Relaxed structures from a DFT study of gaseous HCOCl; name: formyl chloride

They can include metastable forms and fragments. An ion may have rearranged or come apart. Learned potentials proposed many of the starting structures.

The neutral form of C(O)HCl (1 C, 1 Cl, 1 H and 1 O atoms, singlet), relaxed in ωB97X-D3(BJ):
4
pbc="F F F"
C 0.049 0.051 -0.169
O 0.351 -0.656 -1.064
H 0.012 1.147 -0.192
Cl -0.412 -0.542 1.424

The cation of C(O)HCl (1 C, 1 Cl, 1 H and 1 O atoms, charge +1, doublet), relaxed in ωB97X-D3(BJ):
4
pbc="F F F"
C -0.066 -0.03 -0.076
O 0.205 0.576 -1.107
H -0.914 -0.743 -0.135
Cl 0.775 0.197 1.318

The anion of C(O)HCl (1 C, 1 Cl, 1 H and 1 O atoms, charge -1, doublet), relaxed in ωB97X-D3(BJ):
4
pbc="F F F"
C -0.168 0.198 -0.928
O 0.775 -0.05 -1.6
H -0.236 0.055 0.209
Cl -0.371 -0.203 2.319
